Relaxed crystal structures

KBeF3 (Pm-3m), relaxed in r2SCAN:
{"group": "Pm-3m", "cell": {"a": 3.681}, "sites": [["K", "1a", 0, 0, 0], ["Be", "1b", 0.5, 0.5, 0.5], ["F", "3c", 0, 0.5, 0.5]]}

NaBeF3 (Pm-3m), relaxed in r2SCAN:
{"group": "Pm-3m", "cell": {"a": 3.511}, "sites": [["Na", "1a", 0, 0, 0], ["Be", "1b", 0.5, 0.5, 0.5], ["F", "3c", 0, 0.5, 0.5]]}
